Relaxed surfaces of NaKMoO4 (Pnma)

Miller indices refer to the conventional cell with roughly a = 10.2 Å, b = 7.9 Å, c = 5.8 Å. A slab's termination, or an adsorbate's site, needn't be the most stable one. Unless it was free, the lattice is the bulk crystal's, which may come from another functional.

A (010) slab (8 K, 8 Mo, 8 Na and 32 O atoms), relaxed in r2SCAN with the first 26 atoms held:
56
Lattice="5.837 0 0 0 10.3271 0 0 0 31.071" pbc="T T F"
O 1.056 3.879 12.181
O 1.863 9.043 12.181
K 3.095 1.442 13.597
O 0.232 1.492 13.597
Mo 0.197 3.271 13.597
O 4.372 3.889 13.597
K 5.661 6.606 13.597
O 2.686 6.656 13.597
Mo 2.722 8.434 13.597
O 4.384 9.052 13.597
O 1.056 3.879 15.012
O 1.863 9.043 15.012
Na 0 0 15.535
Na 2.918 5.164 15.535
O 3.974 1.285 16.059
O 4.781 6.448 16.059
O 1.453 1.275 17.474
Mo 3.115 1.893 17.474
K 0.176 3.721 17.474
O 3.151 3.671 17.474
O 1.465 6.438 17.474
Mo 5.64 7.056 17.474
O 5.605 8.835 17.474
K 2.742 8.885 17.474
O 3.974 1.285 18.89
O 4.781 6.448 18.89
Na 0.554 0.224 8.048
O 5.256 6.139 8.49
O 5.17 1.934 8.561
O 2.408 1.155 8.726
K 0.883 3.941 9.257
O 0.134 8.825 9.352
Mo 3.753 1.893 9.614
Mo 5.817 7.095 9.826
K 2.954 8.821 9.872
O 3.377 3.533 10.107
O 1.552 6.458 10.305
O 4.061 0.877 11.033
O 4.647 6.984 11.163
Na 3.01 5.211 11.707
Na 5.728 10.089 11.998
Na 2.809 5.401 19.073
Na 0.091 10.28 19.364
O 1.729 8.507 19.908
O 1.142 4.286 20.038
O 4.471 9.033 20.766
O 0.459 1.63 20.964
K 0.036 6.669 21.199
Mo 2.898 8.395 21.245
Mo 0.835 3.27 21.457
O 3.052 6.665 21.719
K 3.802 1.223 21.814
O 5.326 4.009 22.345
O 2.251 3.229 22.51
O 2.338 9.352 22.581
Na 3.472 4.94 23.023

A (010) slab (8 K, 8 Mo, 8 Na and 32 O atoms), relaxed in r2SCAN with the first 24 atoms held:
56
Lattice="5.837 0 0 0 10.3271 0 0 0 30.5473" pbc="T T F"
O 1.056 3.879 12.181
O 1.863 9.043 12.181
K 3.095 1.442 13.597
O 0.232 1.492 13.597
Mo 0.197 3.271 13.597
O 4.372 3.889 13.597
K 5.661 6.606 13.597
O 2.686 6.656 13.597
Mo 2.722 8.434 13.597
O 4.384 9.052 13.597
O 1.056 3.879 15.012
O 1.863 9.043 15.012
Na 0 0 15.535
Na 2.918 5.164 15.535
O 3.974 1.285 16.059
O 4.781 6.448 16.059
O 1.453 1.275 17.474
Mo 3.115 1.893 17.474
K 0.176 3.721 17.474
O 3.151 3.671 17.474
O 1.465 6.438 17.474
Mo 5.64 7.056 17.474
O 5.605 8.835 17.474
K 2.742 8.885 17.474
O 4.324 2.044 7.992
O 4.432 7.207 7.992
Na 5.733 0.401 8.422
Na 3.022 5.565 8.422
O 1.713 1.346 9.121
O 1.206 6.509 9.121
Mo 3.291 2.111 9.426
Mo 5.465 7.275 9.426
O 3.081 3.842 9.829
K 0.281 3.861 9.816
K 2.637 9.024 9.816
O 5.675 9.006 9.829
O 4.14 1.207 10.69
O 4.615 6.37 10.69
Na 3.066 4.994 12.025
Na 5.689 10.158 12.025
O 3.963 1.272 18.86
O 4.792 6.435 18.86
Na 2.953 5.112 19.665
Na 5.802 10.275 19.665
O 1.031 3.9 19.807
O 1.888 9.063 19.807
O 4.212 3.693 20.984
O 4.543 8.857 20.984
Mo 0.092 3.3 21.19
Mo 2.827 8.463 21.19
O 0.301 1.548 21.342
O 2.618 6.711 21.342
K 2.998 1.478 22.002
K 5.757 6.641 22.002
O 0.677 4.1 22.632
O 2.242 9.264 22.632

A (001) slab (8 K, 8 Mo, 8 Na and 32 O atoms), relaxed in r2SCAN with the first 22 atoms held:
56
Lattice="7.7555 0 0 0 10.3271 0 0 0 27.2458" pbc="T T F"
O 5.817 1.492 11.931
Mo 5.817 3.271 11.967
K 1.939 3.721 11.987
Na 0 0 12.164
Na 3.878 0 12.164
K 5.817 6.606 12.34
Mo 1.939 7.056 12.361
O 1.939 8.835 12.396
O 0.524 6.448 13.219
O 3.354 6.448 13.219
O 5.817 3.889 13.629
O 5.817 9.052 13.617
O 0.524 1.285 14.027
O 3.354 1.285 14.027
O 1.939 3.671 14.85
K 5.817 1.442 14.906
Mo 1.939 1.893 14.885
Na 0 5.164 15.082
Na 3.878 5.164 15.082
O 5.817 6.656 15.314
Mo 5.817 8.434 15.279
K 1.939 8.885 15.258
K 5.817 1.162 7.555
O 5.817 8.945 7.892
O 0.518 1.558 8.105
O 3.359 1.558 8.105
Mo 1.939 2.127 8.963
O 1.939 3.915 9.091
O 5.817 6.451 9.395
Mo 5.817 8.244 9.491
K 1.939 9.144 9.468
Na 0.158 5.322 9.559
Na 3.72 5.322 9.559
O 4.376 8.741 10.394
O 7.257 8.741 10.394
O 1.939 1.369 10.582
O 1.939 6.469 10.674
O 4.392 3.925 11.155
O 7.241 3.925 11.155
O 4.392 9.088 16.091
O 7.241 9.088 16.091
O 1.939 1.305 16.572
O 1.939 6.532 16.664
O 4.376 3.578 16.852
O 7.257 3.578 16.852
Na 0.158 0.159 17.687
Na 3.72 0.159 17.687
Mo 5.817 3.081 17.755
K 1.939 3.981 17.778
O 5.817 1.287 17.85
O 1.939 9.079 18.154
Mo 1.939 7.29 18.283
O 0.518 6.722 19.14
O 3.359 6.722 19.14
O 5.817 3.781 19.354
K 5.817 6.325 19.691

A (301) slab (16 K, 16 Mo, 16 Na and 64 O atoms), relaxed in r2SCAN with the first 46 atoms held:
112
Lattice="7.7555 0 0 0 20.3292 0 0 0 28.0511" pbc="T T F"
O 5.817 3.128 12.183
K 5.817 8.426 12.213
Mo 5.817 11.887 12.295
O 4.401 12.935 12.383
O 7.232 12.935 12.383
K 5.817 18.287 12.392
Mo 5.817 1.383 12.495
Na 0 5.028 12.543
Na 3.878 5.028 12.543
Na 0 15.192 12.543
Na 3.878 15.192 12.543
Mo 1.939 8.673 12.591
K 1.939 12.097 12.694
O 0.524 17.45 12.703
O 3.354 17.45 12.703
Mo 1.939 18.498 12.791
K 1.939 1.629 12.873
O 1.939 6.927 12.903
O 4.401 0.952 13.455
O 7.232 0.952 13.455
O 5.817 5.986 13.71
O 5.817 10.769 13.672
O 5.817 15.75 13.946
O 1.939 9.607 14.105
O 1.939 19.371 14.341
O 1.939 14.588 14.379
O 0.524 4.076 14.596
O 3.354 4.076 14.596
O 5.817 18.43 15.148
K 5.817 3.398 15.179
Mo 5.817 6.859 15.26
O 4.401 7.907 15.348
O 7.232 7.907 15.348
K 5.817 13.26 15.357
Na 0 0 15.508
Na 3.878 0 15.508
Na 0 10.165 15.508
Na 3.878 10.165 15.508
Mo 5.817 16.684 15.46
Mo 1.939 3.645 15.556
K 1.939 7.07 15.659
O 0.524 12.422 15.668
O 3.354 12.422 15.668
Mo 1.939 13.47 15.756
K 1.939 16.931 15.838
O 1.939 1.899 15.868
O 5.817 16.118 7.903
O 5.817 5.646 8.163
O 1.939 4.207 8.526
O 0.514 13.308 8.451
O 3.363 13.308 8.451
K 5.817 13.694 8.962
K 5.817 3.141 9.247
O 5.817 8.391 9.288
Mo 1.939 13.077 9.432
K 1.939 16.717 9.398
Mo 5.817 17.06 9.354
O 4.334 18.056 9.465
O 7.299 18.056 9.465
Mo 5.817 6.621 9.599
O 0.485 2.019 9.744
O 3.393 2.019 9.744
Na 4.003 10.112 9.746
Na 7.63 10.112 9.746
Mo 1.939 3.043 9.811
K 1.939 6.451 9.847
O 1.939 11.381 10.038
Na 0.079 20.157 10.041
Na 3.798 20.157 10.041
O 4.401 6.199 10.587
O 7.232 6.199 10.587
O 5.817 11.054 10.721
O 5.817 15.92 10.724
O 1.939 14.281 10.773
O 5.817 0.41 11.001
O 1.939 3.944 11.36
O 1.939 19.64 11.414
O 0.516 9.098 11.644
O 3.362 9.098 11.644
O 4.394 16.259 16.407
O 7.24 16.259 16.407
O 5.817 5.717 16.637
O 5.817 1.084 16.691
O 1.939 4.618 17.05
O 1.939 9.437 17.327
O 5.817 11.076 17.278
O 1.939 14.303 17.33
O 0.523 19.158 17.464
O 3.354 19.158 17.464
Na 3.957 5.2 18.01
Na 7.676 5.2 18.01
O 5.817 13.976 18.013
Mo 5.817 1.984 18.24
K 5.817 18.906 18.204
O 4.362 3.009 18.307
O 7.271 3.009 18.307
Na 0.125 15.245 18.305
Na 3.752 15.245 18.305
Mo 1.939 18.736 18.452
O 0.456 7.301 18.586
O 3.421 7.301 18.586
Mo 5.817 12.28 18.619
Mo 1.939 8.296 18.698
K 5.817 8.64 18.653
K 1.939 1.886 18.804
O 1.939 16.966 18.763
K 1.939 11.663 19.089
O 5.817 0.821 19.525
O 4.392 12.049 19.6
O 7.241 12.049 19.6
O 1.939 19.711 19.888
O 1.939 9.239 20.148

A (101) slab (12 K, 12 Mo, 12 Na and 48 O atoms), relaxed in r2SCAN with the first 36 atoms held:
84
Lattice="7.7555 0 0 0 11.8625 0 0 0 30.8044" pbc="T T F"
O 1.939 1.825 12.223
O 1.939 10.449 12.329
Na 0 0 12.861
Na 3.878 0 12.861
Na 0 5.931 12.861
Na 3.878 5.931 12.861
O 5.817 1.413 13.393
O 5.817 10.038 13.499
O 5.817 7.116 13.798
O 4.401 3.896 13.851
O 7.232 3.896 13.851
Mo 5.817 2.944 14.299
K 1.939 3.326 14.539
Mo 5.817 8.682 14.642
O 1.939 6.326 14.754
K 1.939 9.084 14.846
O 0.524 0.202 15.115
O 3.354 0.202 15.115
O 4.401 8.789 15.689
O 7.232 8.789 15.689
K 5.817 11.769 15.959
O 5.817 2.665 16.05
Mo 1.939 0.309 16.162
K 5.817 5.664 16.265
Mo 1.939 6.046 16.505
O 1.939 1.874 17.007
O 0.524 5.094 16.953
O 3.354 5.094 16.953
O 1.939 10.815 17.305
O 1.939 7.577 17.411
Na 0 3.059 17.943
Na 3.878 3.059 17.943
Na 0 8.99 17.943
Na 3.878 8.99 17.943
O 5.817 10.404 18.475
O 5.817 7.166 18.581
Na 0.067 8.728 8.097
O 7.586 6.546 8.159
O 4.876 0.665 8.453
Na 4.311 2.771 8.532
O 6.124 4.024 8.466
O 6.198 9.97 8.81
O 4.787 6.525 9.046
Mo 6.325 5.668 9.064
K 2.192 6.167 9.438
O 2.049 2.916 9.546
Mo 5.66 11.448 9.604
K 1.986 0.024 9.743
O 1.602 9.158 9.709
O 7.077 0.303 10.424
O 6.871 5.565 10.748
O 4.432 10.99 10.787
O 4.412 2.854 10.973
K 7.022 2.871 10.952
K 5.621 8.405 11.119
Mo 2.688 3.076 11.191
Mo 1.788 8.907 11.462
O 2.251 4.69 11.793
O 3.158 7.838 11.784
O 0.366 8.103 12.09
O 4.243 0.888 18.714
O 7.036 1.153 19.021
O 6.129 4.3 19.011
Mo 5.666 0.083 19.342
Mo 6.566 5.914 19.613
K 1.743 0.586 19.685
O 0.535 6.136 19.831
K 3.144 6.119 19.852
O 0.555 9.863 20.017
O 2.993 3.426 20.056
O 3.199 8.688 20.381
K 5.864 8.966 21.061
O 5.479 11.695 21.096
Mo 1.783 9.405 21.201
O 5.927 6.074 21.258
K 6.069 2.823 21.366
Mo 2.448 3.323 21.741
O 0.909 2.465 21.758
O 2.32 10.883 21.995
O 2.247 4.966 22.338
Na 0.433 6.219 22.273
O 0.998 8.326 22.351
O 3.708 2.445 22.645
Na 3.945 0.263 22.707

A (210) slab (12 K, 12 Mo, 12 Na and 48 O atoms), relaxed in r2SCAN with the first 34 atoms held:
84
Lattice="5.837 0 0 0 18.6343 0 0 0 28.4542" pbc="T T F"
K 3.095 8.869 11.952
K 5.661 18.186 11.952
Na 0 6.456 12.078
Na 2.918 15.773 12.078
K 2.742 4.042 12.204
O 5.605 4.015 12.246
O 3.151 13.332 12.246
K 0.176 13.359 12.204
O 4.781 1.514 13.448
O 1.863 6.18 13.438
O 3.974 10.831 13.448
O 1.056 15.497 13.438
Mo 5.64 3.029 13.726
Mo 3.115 12.346 13.726
Na 2.918 0.366 14.227
O 1.465 2.687 14.241
O 4.384 7.363 14.214
Na 0 9.683 14.227
O 1.453 12.004 14.241
O 4.372 16.68 14.214
Mo 2.722 7.021 14.728
Mo 0.197 16.338 14.728
O 4.781 3.87 15.017
O 1.863 8.536 15.006
O 3.974 13.187 15.017
O 1.056 17.853 15.006
O 2.686 6.035 16.209
K 5.661 6.007 16.25
K 3.095 15.324 16.25
O 0.232 15.352 16.209
Na 2.918 3.594 16.376
Na 0 12.911 16.376
K 0.176 1.181 16.502
K 2.742 10.498 16.502
K 2.475 15.857 7.727
O 3.181 6.618 7.867
O 5.505 16.354 7.929
K 0.215 7.036 7.953
Na 5.758 18.539 8.37
O 4.173 13.967 8.792
O 2.111 18.291 8.839
O 3.981 4.16 9.125
O 0.728 9.216 9.079
Mo 5.364 15.166 9.264
Mo 3.122 5.681 9.352
O 1.112 14.459 9.587
O 1.417 5.365 9.809
O 4.506 0.915 9.918
Na 0.062 3.442 10.043
Na 2.95 12.421 10.031
Mo 2.793 0.544 10.226
O 4.367 10.634 10.314
O 1.825 1.978 10.513
Mo 0.159 9.999 10.536
O 3.929 6.549 10.674
O 4.788 15.98 10.722
O 1.259 11.313 10.98
O 2.667 18.167 11.678
O 0.176 8.824 11.891
O 3.095 1.226 16.563
O 5.585 10.516 16.776
O 4.178 17.371 17.474
O 1.869 12.704 17.732
O 1.011 3.5 17.78
Mo 3.077 0.051 17.918
O 4.744 8.071 17.941
O 1.448 18.05 18.14
Mo 5.711 9.505 18.228
Na 2.981 6.608 18.412
Na 0.032 16.262 18.423
O 1.587 9.134 18.536
O 4.335 4.685 18.645
O 4.03 14.225 18.867
Mo 0.204 4.368 19.102
Mo 2.445 13.518 19.191
O 1.063 5.889 19.329
O 3.647 0.833 19.375
O 5.03 10.393 19.615
O 1.254 14.717 19.662
Na 2.84 10.145 20.084
K 3.133 3.013 20.502
O 2.586 12.33 20.525
O 0.263 3.432 20.587
K 5.393 12.826 20.727
